Relaxed structures: I41/a AgTcO4(101) on C2/m In2Ge2O7(010)

2 cells of AgTcO4(101) on 2 of In2Ge2O7(010), with [11-1] along [100]; the film is strained by +2.6% and −4.3% in the plane and +1.2% along its normal. The learned potential PET-MAD placed the film on the substrate, for up to three pairs of terminations. DFT then relaxed up to 6 Å on each side of the interface, with the rest of the substrate held and the rest of the film rigid, and the same atoms of each slab alone.

The interface (20 Ag, 20 Ge, 20 In, 150 O and 20 Tc atoms), relaxed in r2SCAN+rVV10:
230
Lattice="-1.428 6.5385 0 -9.877 0 0 0 0 60.48" pbc="T T F"
O -9.164 1.854 7.323
O -4.225 1.854 7.323
O -7.083 4.686 7.319
O -2.145 4.686 7.319
In -5.653 3.272 7.534
In -0.715 3.272 7.534
O -7.407 0.001 8.402
O -2.469 0.001 8.402
Ge -8.254 1.478 8.787
Ge -3.316 1.478 8.787
Ge -7.989 5.064 8.787
Ge -3.05 5.064 8.787
O -6.879 2.545 9.083
O -1.941 2.545 9.083
O -9.364 3.999 9.084
O -4.426 3.999 9.084
O -9.211 1.473 10.27
O -4.273 1.473 10.27
O -7.033 5.066 10.269
O -2.095 5.066 10.269
In -5.653 3.271 10.684
In -0.714 3.271 10.684
In -4.939 0.001 11.627
In -0.001 0.001 11.627
O -6.326 1.701 11.912
O -1.387 1.701 11.912
O -9.919 4.838 11.913
O -4.98 4.838 11.913
O -8.661 0.591 13.347
O -3.723 0.591 13.347
Ge -7.331 1.733 13.347
Ge -2.392 1.733 13.347
O -8.122 3.269 13.347
O -3.183 3.269 13.347
Ge -8.913 4.805 13.347
Ge -3.974 4.805 13.347
O -7.582 5.948 13.347
O -2.644 5.948 13.347
O -6.359 1.696 14.811
O -1.421 1.696 14.811
O -9.884 4.842 14.811
O -4.946 4.842 14.811
In -4.938 0 15.052
In 0 0 15.052
In -5.652 3.269 16.047
In -0.714 3.269 16.047
O -9.17 1.573 16.288
O -4.232 1.573 16.288
O -7.073 4.966 16.288
O -2.135 4.966 16.288
O -7.408 0 17.751
O -2.469 0 17.751
Ge -8.199 1.536 17.751
Ge -3.26 1.536 17.751
O -6.869 2.679 17.751
O -1.93 2.679 17.751
O -9.375 3.86 17.751
O -4.436 3.86 17.751
Ge -8.045 5.003 17.751
Ge -3.106 5.003 17.751
O -9.17 1.573 19.215
O -4.232 1.573 19.215
O -7.073 4.966 19.215
O -2.135 4.966 19.215
In -5.652 3.269 19.456
In -0.714 3.269 19.456
In -4.938 0 20.451
In 0 0 20.451
O -6.359 1.696 20.692
O -1.421 1.696 20.692
O -9.884 4.842 20.692
O -4.946 4.842 20.692
O -8.661 0.591 22.156
O -3.723 0.591 22.156
Ge -7.331 1.733 22.156
Ge -2.392 1.733 22.156
O -8.122 3.269 22.156
O -3.183 3.269 22.156
Ge -8.913 4.805 22.156
Ge -3.974 4.805 22.156
O -7.582 5.948 22.156
O -2.644 5.948 22.156
O -6.317 1.703 23.592
O -1.42 1.694 23.608
O -9.943 4.832 23.581
O -4.932 4.84 23.616
In -0.005 0.009 23.867
In -6.366 6.525 23.865
In -5.621 3.253 24.844
In -0.764 3.277 24.82
O -9.134 1.559 25.088
O -7.085 4.945 25.051
O -4.267 1.447 25.23
O -2.131 5.102 25.251
O -1.952 2.488 26.449
O -9.47 4.045 26.436
O -6.912 2.729 26.499
O -4.436 3.983 26.485
Ge -7.998 4.99 26.547
Ge -8.17 1.487 26.559
O -7.128 0.107 26.682
Ge -3.36 1.453 26.741
Ge -3.073 5.079 26.741
O -3.968 6.511 27.192
O -9.143 1.63 27.985
In -10.558 3.148 27.993
In -5.655 3.424 28.129
O -7.132 4.875 28.064
O -4.357 1.792 28.151
O -2.143 4.634 28.164
Ag -5.923 0.347 29.211
O -9.71 3.446 29.962
O -0.374 0.648 30.185
O -5.381 4.007 30.171
O -7.562 1.538 30.438
Ag -1.595 4.951 30.395
O -3.993 0.206 30.747
Tc -9.224 1.894 30.715
O -2.196 2.561 31.079
O -7.861 5.378 31.078
Tc -5.077 5.222 31.402
O -3.395 5.193 31.753
O -10.289 5.796 32.292
O -9.44 2.045 32.395
O -4.601 2.699 32.44
Tc -2.919 2.427 32.619
Tc -8.598 5.598 32.608
O -5.912 5.043 32.911
O -2.66 0.855 33.304
O -6.531 0.456 33.417
O -8.405 4.176 33.568
O -2.16 3.589 33.666
Ag -6.542 2.773 33.826
Ag -2.244 6.08 33.835
Ag -5.886 6.522 34.927
Ag -10.092 3.22 34.978
O -4.41 2.439 35.128
O -10.078 5.749 35.094
O -8.206 1.933 35.51
O -3.981 5.202 35.51
O -0.901 0.907 35.9
O -6.553 4.176 35.9
Tc -8.014 0.367 36.209
Tc -3.79 3.636 36.209
O -6.319 0.166 36.458
O -2.094 3.435 36.458
O -3.396 0.967 37.168
O -9.048 4.236 37.168
Tc -1.699 0.773 37.421
Tc -7.351 4.042 37.421
O -8.806 0.231 37.733
O -4.582 3.5 37.733
O -7.159 2.477 38.127
O -2.935 5.747 38.127
O -1.048 1.96 38.496
O -6.701 5.23 38.496
Ag -5.285 1.135 38.633
Ag -1.061 4.405 38.633
Ag -8.851 1.592 39.801
Ag -4.627 4.861 39.801
O -3.231 0.761 39.943
O -8.883 4.031 39.943
O -6.984 0.24 40.32
O -2.76 3.51 40.32
O -5.332 2.484 40.709
O -10.984 5.754 40.709
Tc -2.568 1.944 41.018
Tc -8.221 5.213 41.018
O -0.873 1.743 41.268
O -6.525 5.012 41.268
O -7.826 2.544 41.977
O -3.602 5.813 41.977
Tc -6.129 2.35 42.231
Tc -1.905 5.619 42.231
O -3.36 1.808 42.542
O -9.013 5.077 42.542
O -5.938 0.785 42.936
O -1.713 4.054 42.936
O -9.704 0.268 43.305
O -5.479 3.538 43.305
Ag -9.716 2.712 43.443
Ag -5.492 5.982 43.443
Ag -3.405 3.169 44.61
Ag -9.058 6.438 44.61
O -7.661 2.338 44.753
O -3.437 5.608 44.753
O -1.538 1.817 45.129
O -7.191 5.087 45.129
O -4.11 0.792 45.519
O -9.763 4.061 45.519
Tc -1.347 0.252 45.827
Tc -6.999 3.521 45.827
O -9.528 0.051 46.077
O -5.304 3.32 46.077
O -6.605 0.852 46.786
O -2.38 4.121 46.786
Tc -4.908 0.658 47.04
Tc -10.56 3.927 47.04
O -2.139 0.116 47.351
O -7.791 3.385 47.351
O -10.369 2.362 47.746
O -6.144 5.632 47.746
O -4.289 1.841 48.13
O -9.942 5.11 48.13
Ag -8.49 1.066 48.343
Ag -4.265 4.336 48.343
Ag -2.154 1.482 49.421
Ag -7.807 4.751 49.421
O -6.484 0.643 49.641
O -2.26 3.913 49.641
O -0.29 0.171 49.978
O -5.942 3.44 49.978
O -8.464 2.415 50.565
O -4.239 5.684 50.565
Tc -5.776 1.858 50.662
Tc -1.551 5.127 50.662
O -4.08 1.582 50.833
O -9.733 4.851 50.833
O -1.085 2.364 51.826
O -6.738 5.634 51.826
Tc -9.257 2.301 52.098
Tc -5.032 5.57 52.098
O -6.413 1.762 52.242
O -2.189 5.031 52.242
Ag -3.084 2.601 52.82
Ag -8.737 5.871 52.82
O -8.943 0.799 52.874
O -4.719 4.068 52.874
O -3.153 0.305 53.154
O -8.806 3.574 53.154

The strained slab of I41/a AgTcO4(101) alone (20 Ag, 80 O and 20 Tc atoms), relaxed in r2SCAN+rVV10:
120
Lattice="-1.428 6.5385 0 -9.877 0 0 0 0 38.4" pbc="T T F"
O -9.823 0.72 7.684
O -5.597 3.991 7.686
O -4.005 0.223 7.984
Ag -5.646 1.697 8.002
O -9.658 3.491 7.982
Ag -1.422 4.964 8.001
O -2.301 2.507 8.597
O -7.953 5.775 8.597
Tc -9.35 1.982 8.746
Tc -5.124 5.253 8.748
O -7.643 1.904 9.004
O -3.418 5.174 9.006
O -4.647 2.699 9.991
O -10.299 5.967 9.99
Tc -2.95 2.427 10.173
Tc -8.602 5.696 10.172
O -10.132 1.876 10.286
O -5.907 5.146 10.287
O -2.779 0.848 10.865
O -8.431 4.117 10.865
O -6.473 0.385 11.182
O -2.248 3.654 11.183
Ag -6.557 2.816 11.409
Ag -2.332 6.085 11.408
Ag -10.114 3.235 12.502
Ag -5.89 6.505 12.502
O -4.436 2.447 12.693
O -10.089 5.717 12.693
O -8.23 1.93 13.085
O -4.006 5.199 13.085
O -0.925 0.905 13.475
O -6.578 4.174 13.475
Tc -8.039 0.365 13.783
Tc -3.814 3.634 13.783
O -6.343 0.163 14.033
O -2.119 3.433 14.033
O -3.42 0.965 14.742
O -9.072 4.234 14.742
Tc -1.723 0.77 14.996
Tc -7.375 4.04 14.996
O -8.831 0.229 15.307
O -4.606 3.498 15.307
O -7.184 2.475 15.702
O -2.959 5.744 15.702
O -1.073 1.958 16.071
O -6.725 5.227 16.071
Ag -5.31 1.133 16.208
Ag -1.085 4.402 16.208
Ag -8.876 1.589 17.376
Ag -4.651 4.858 17.376
O -3.255 0.759 17.518
O -8.907 4.028 17.518
O -7.008 0.238 17.894
O -2.784 3.507 17.894
O -5.356 2.482 18.284
O -11.009 5.751 18.284
Tc -2.592 1.942 18.592
Tc -8.245 5.211 18.592
O -0.897 1.74 18.842
O -6.549 5.01 18.842
O -7.851 2.542 19.552
O -3.626 5.811 19.552
Tc -6.154 2.347 19.805
Tc -1.929 5.617 19.805
O -3.385 1.806 20.117
O -9.037 5.075 20.117
O -5.962 0.783 20.511
O -1.737 4.052 20.511
O -9.728 0.266 20.88
O -5.503 3.535 20.88
Ag -9.741 2.71 21.017
Ag -5.516 5.979 21.017
Ag -3.429 3.166 22.185
Ag -9.082 6.436 22.185
O -7.686 2.336 22.327
O -3.461 5.605 22.327
O -1.562 1.815 22.704
O -7.215 5.084 22.704
O -4.134 0.79 23.093
O -9.787 4.059 23.093
Tc -1.371 0.249 23.402
Tc -7.023 3.519 23.402
O -9.552 0.048 23.652
O -5.328 3.317 23.652
O -6.629 0.849 24.361
O -2.405 4.119 24.361
Tc -4.932 0.655 24.615
Tc -10.584 3.924 24.615
O -2.163 0.113 24.926
O -7.815 3.383 24.926
O -0.516 2.36 25.32
O -6.168 5.629 25.32
O -4.313 1.839 25.704
O -9.966 5.108 25.704
Ag -8.514 1.064 25.917
Ag -4.29 4.333 25.917
Ag -2.178 1.479 26.995
Ag -7.831 4.748 26.995
O -6.509 0.641 27.215
O -2.284 3.91 27.215
O -0.314 0.168 27.552
O -5.966 3.438 27.552
O -8.488 2.413 28.139
O -4.263 5.682 28.139
Tc -5.8 1.855 28.236
Tc -1.575 5.125 28.236
O -4.105 1.58 28.408
O -9.757 4.849 28.408
O -1.11 2.362 29.401
O -6.762 5.631 29.401
Tc -9.281 2.299 29.672
Tc -5.057 5.568 29.672
O -6.437 1.759 29.816
O -2.213 5.029 29.816
O -8.967 0.797 30.449
Ag -3.109 2.599 30.394
O -4.743 4.066 30.449
Ag -8.761 5.868 30.394
O -3.178 0.302 30.728
O -8.83 3.572 30.728

The interface (20 Ag, 20 Ge, 20 In, 150 O and 20 Tc atoms), relaxed in r2SCAN+rVV10:
230
Lattice="-1.428 6.5385 0 -9.877 0 0 0 0 61.44" pbc="T T F"
O -9.164 1.854 6.867
O -4.225 1.854 6.867
O -7.083 4.686 6.862
O -2.145 4.686 6.862
In -5.653 3.272 7.077
In -0.715 3.272 7.077
O -7.407 0.001 7.946
O -2.469 0.001 7.946
Ge -8.254 1.478 8.331
Ge -3.316 1.478 8.331
Ge -7.989 5.064 8.331
Ge -3.05 5.064 8.331
O -6.879 2.545 8.627
O -1.941 2.545 8.627
O -9.364 3.999 8.628
O -4.426 3.999 8.628
O -9.211 1.473 9.814
O -4.273 1.473 9.814
O -7.033 5.066 9.813
O -2.095 5.066 9.813
In -5.653 3.271 10.228
In -0.714 3.271 10.228
In -4.939 0.001 11.171
In -0.001 0.001 11.171
O -6.326 1.701 11.456
O -1.387 1.701 11.456
O -9.919 4.838 11.457
O -4.98 4.838 11.457
O -8.661 0.591 12.891
O -3.723 0.591 12.891
Ge -7.331 1.733 12.891
Ge -2.392 1.733 12.891
O -8.122 3.269 12.891
O -3.183 3.269 12.891
Ge -8.913 4.805 12.891
Ge -3.974 4.805 12.891
O -7.582 5.948 12.891
O -2.644 5.948 12.891
O -6.359 1.696 14.355
O -1.421 1.696 14.355
O -9.884 4.842 14.355
O -4.946 4.842 14.355
In -4.938 0 14.596
In 0 0 14.596
In -5.652 3.269 15.591
In -0.714 3.269 15.591
O -9.17 1.573 15.831
O -4.232 1.573 15.831
O -7.073 4.966 15.831
O -2.135 4.966 15.831
O -7.408 0 17.295
O -2.469 0 17.295
Ge -8.199 1.536 17.295
Ge -3.26 1.536 17.295
O -6.869 2.679 17.295
O -1.93 2.679 17.295
O -9.375 3.86 17.295
O -4.436 3.86 17.295
Ge -8.045 5.003 17.295
Ge -3.106 5.003 17.295
O -9.17 1.573 18.759
O -4.232 1.573 18.759
O -7.073 4.966 18.759
O -2.135 4.966 18.759
In -5.652 3.269 19
In -0.714 3.269 19
In -4.938 0 19.995
In 0 0 19.995
O -6.359 1.696 20.235
O -1.421 1.696 20.235
O -9.884 4.842 20.235
O -4.946 4.842 20.235
O -8.661 0.591 21.699
O -3.723 0.591 21.699
Ge -7.331 1.733 21.699
Ge -2.392 1.733 21.699
O -8.122 3.269 21.699
O -3.183 3.269 21.699
Ge -8.913 4.805 21.699
Ge -3.974 4.805 21.699
O -7.582 5.948 21.699
O -2.644 5.948 21.699
O -6.319 1.691 23.129
O -9.915 4.846 23.142
O -4.952 4.848 23.147
O -1.412 1.713 23.153
In -9.882 0.027 23.403
In -6.375 6.525 23.43
In -5.67 3.261 24.346
In -10.553 3.286 24.387
O -9.09 1.576 24.599
O -7.068 4.963 24.681
O -4.273 1.484 24.77
O -2.073 5.114 24.799
O -4.483 4.029 25.94
O -1.925 2.625 25.969
O -6.942 2.723 26.004
Ge -8.164 1.444 26.101
O -9.473 4.056 26.115
O -7.072 0.107 26.196
Ge -3.289 1.526 26.228
Ge -7.98 4.986 26.196
Ge -3.121 5.091 26.195
O -2.413 0.068 26.582
O -9.238 1.48 27.454
In -0.677 3.04 27.618
In -5.603 3.288 27.587
O -4.058 1.925 27.733
O -7.141 4.737 27.738
O -2.279 4.673 27.721
O -6.68 1.741 28.758
O -4.567 4.664 29.006
O -1.404 3.359 29.523
Tc -2.933 4.441 29.656
Ag -6.998 5.387 29.864
O -9.108 2.063 30.014
Tc -7.468 1.729 30.282
O -2.447 5.898 30.398
O -7.223 0.129 30.935
O -3.36 3.395 30.961
O -6.731 3.023 31.169
Ag -1.184 1.953 31.386
O -4.871 5.169 32.475
Ag -10.438 5.904 32.452
O -8.909 1.823 32.614
Ag -4.818 2.734 32.565
O -2.924 1.334 32.873
O -8.628 4.58 33.01
O -5.496 0.324 33.394
O -1.246 3.51 33.37
Tc -4.191 6.288 33.567
Tc -8.36 3.046 33.722
O -2.48 6.04 33.706
O -6.665 2.893 33.998
O -3.719 3.655 34.635
O -7.962 0.397 34.678
Tc -6.267 0.167 34.914
Tc -2.029 3.429 34.905
O -4.892 6.162 35.138
O -9.17 2.894 35.24
O -1.844 1.868 35.619
O -7.496 5.138 35.619
O -5.61 1.351 35.988
O -1.385 4.621 35.988
Ag -9.847 0.526 36.125
Ag -5.622 3.796 36.125
Ag -3.536 0.983 37.293
Ag -9.188 4.252 37.293
O -7.792 0.152 37.435
O -3.567 3.422 37.435
O -7.321 2.901 37.811
O -3.097 6.17 37.811
O -9.893 1.875 38.201
O -5.669 5.145 38.201
Tc -7.13 1.335 38.51
Tc -2.905 4.604 38.51
O -5.434 1.134 38.759
O -1.21 4.403 38.759
O -2.511 1.935 39.469
O -8.163 5.204 39.469
Tc -0.814 1.741 39.722
Tc -6.466 5.01 39.722
O -7.922 1.199 40.034
O -3.697 4.468 40.034
O -0.622 0.176 40.428
O -6.275 3.446 40.428
O -10.04 2.928 40.797
O -5.816 6.198 40.797
Ag -4.401 2.103 40.934
Ag -10.053 5.373 40.934
Ag -7.967 2.56 42.102
Ag -3.742 5.829 42.102
O -2.346 1.729 42.244
O -7.998 4.999 42.244
O -6.099 1.208 42.621
O -1.875 4.478 42.621
O -8.672 0.183 43.01
O -4.447 3.452 43.01
Tc -1.683 2.912 43.319
Tc -7.336 6.181 43.319
O -9.865 2.711 43.569
O -5.641 5.98 43.569
O -1.289 0.243 44.278
O -6.942 3.512 44.278
Tc -9.469 0.049 44.532
Tc -5.245 3.318 44.532
O -2.476 2.776 44.843
O -8.128 6.045 44.843
O -5.053 1.753 45.237
O -10.706 5.022 45.237
O -8.819 1.236 45.606
O -4.594 4.506 45.606
Ag -3.179 0.411 45.743
Ag -8.832 3.68 45.743
Ag -6.745 0.868 46.911
Ag -2.521 4.137 46.911
O -1.124 0.037 47.054
O -6.777 3.306 47.054
O -0.653 2.786 47.43
O -6.306 6.055 47.43
O -3.225 1.76 47.82
O -8.878 5.029 47.82
Tc -0.466 1.22 48.134
Tc -6.118 4.489 48.134
O -8.652 1.003 48.379
O -4.427 4.272 48.379
O -5.694 1.808 49.122
O -1.469 5.078 49.122
Tc -3.996 1.624 49.359
Tc -9.648 4.893 49.359
O -1.232 1.101 49.676
O -6.885 4.371 49.676
O -3.772 0.074 50.098
O -9.425 3.344 50.098
O -3.375 2.821 50.429
O -9.027 6.09 50.429
Ag -7.585 2.007 50.606
Ag -3.361 5.277 50.606
Ag -1.257 2.524 51.78
Ag -6.91 5.793 51.78
O -5.637 1.687 52.006
O -1.412 4.956 52.006
O -9.26 1.2 52.268
O -5.036 4.469 52.268
Tc -4.832 2.889 52.99
Tc -10.485 6.158 52.99
O -3.169 2.504 53.172
O -8.822 5.773 53.172
O -5.563 2.89 54.499
O -11.216 6.16 54.499

The strained slab of I41/a AgTcO4(101) alone (20 Ag, 80 O and 20 Tc atoms), relaxed in r2SCAN+rVV10:
120
Lattice="-1.428 6.5385 0 -9.877 0 0 0 0 40.32" pbc="T T F"
O -6.841 1.729 7.209
O -2.616 5.001 7.209
O -9.232 2.156 8.515
O -5.008 5.425 8.516
Tc -7.571 1.768 8.717
Tc -3.347 5.038 8.717
O -7.37 0.193 9.457
O -3.144 3.463 9.457
O -6.763 2.99 9.678
O -2.54 6.261 9.678
Ag -1.245 2.165 9.912
Ag -6.898 5.433 9.913
Ag -4.82 2.679 11.086
Ag -10.473 5.948 11.086
O -9.009 1.859 11.241
O -4.785 5.129 11.241
O -2.97 1.343 11.575
O -8.622 4.612 11.575
O -5.514 0.297 12.011
O -1.289 3.567 12.011
Tc -8.391 3.062 12.312
Tc -4.167 6.331 12.312
O -6.694 2.873 12.556
O -2.469 6.142 12.556
O -7.972 0.412 13.309
O -3.748 3.681 13.309
Tc -6.282 0.185 13.553
Tc -2.058 3.454 13.553
O -9.173 2.941 13.847
O -4.948 6.21 13.847
O -1.868 1.89 14.264
O -7.521 5.159 14.264
O -5.634 1.373 14.633
O -1.41 4.642 14.633
Ag -9.872 0.548 14.77
Ag -5.647 3.817 14.77
Ag -3.56 1.004 15.938
Ag -9.213 4.274 15.938
O -7.817 0.174 16.08
O -3.592 3.443 16.08
O -7.346 2.922 16.456
O -3.121 6.192 16.456
O -9.918 1.897 16.846
O -5.694 5.166 16.846
Tc -7.154 1.357 17.155
Tc -2.93 4.626 17.155
O -5.459 1.155 17.405
O -1.234 4.425 17.405
O -2.535 1.957 18.114
O -8.188 5.226 18.114
Tc -0.839 1.762 18.367
Tc -6.491 5.032 18.367
O -7.946 1.221 18.679
O -3.722 4.49 18.679
O -0.647 0.198 19.073
O -6.299 3.467 19.073
O -10.065 2.95 19.442
O -5.841 6.219 19.442
Ag -4.426 2.125 19.579
Ag -10.078 5.394 19.579
Ag -7.991 2.581 20.747
Ag -3.767 5.851 20.747
O -2.37 1.751 20.89
O -8.023 5.02 20.89
O -6.124 1.23 21.266
O -1.9 4.499 21.266
O -8.696 0.205 21.655
O -4.472 3.474 21.655
Tc -1.708 2.934 21.964
Tc -7.361 6.203 21.964
O -9.89 2.732 22.214
O -5.665 6.002 22.214
O -1.314 0.264 22.923
O -6.966 3.534 22.923
Tc -9.494 0.07 23.177
Tc -5.269 3.339 23.177
O -2.5 2.798 23.488
O -8.153 6.067 23.488
O -5.078 1.775 23.883
O -10.73 5.044 23.883
O -8.844 1.258 24.252
O -4.619 4.527 24.252
Ag -3.204 0.433 24.389
Ag -8.856 3.702 24.389
Ag -6.77 0.889 25.556
Ag -2.545 4.159 25.556
O -1.149 0.059 25.699
O -6.801 3.328 25.699
O -0.678 2.807 26.075
O -6.331 6.076 26.075
O -3.25 1.782 26.465
O -8.903 5.051 26.465
Tc -0.49 1.241 26.779
Tc -6.143 4.511 26.779
O -8.677 1.024 27.025
O -4.452 4.293 27.025
O -5.718 1.83 27.767
O -1.494 5.099 27.767
Tc -4.021 1.646 28.004
Tc -9.673 4.915 28.004
O -1.257 1.123 28.321
O -6.909 4.392 28.321
O -3.797 0.096 28.744
O -9.449 3.365 28.744
O -3.4 2.843 29.074
O -9.052 6.112 29.074
Ag -7.61 2.029 29.251
Ag -3.386 5.298 29.251
Ag -1.282 2.546 30.425
Ag -6.934 5.815 30.425
O -5.661 1.708 30.651
O -1.437 4.978 30.651
O -9.285 1.221 30.913
O -5.06 4.491 30.913
Tc -4.857 2.911 31.636
Tc -10.509 6.18 31.636
O -3.194 2.525 31.817
O -8.846 5.795 31.817
O -5.588 2.912 33.144
O -1.363 6.181 33.144
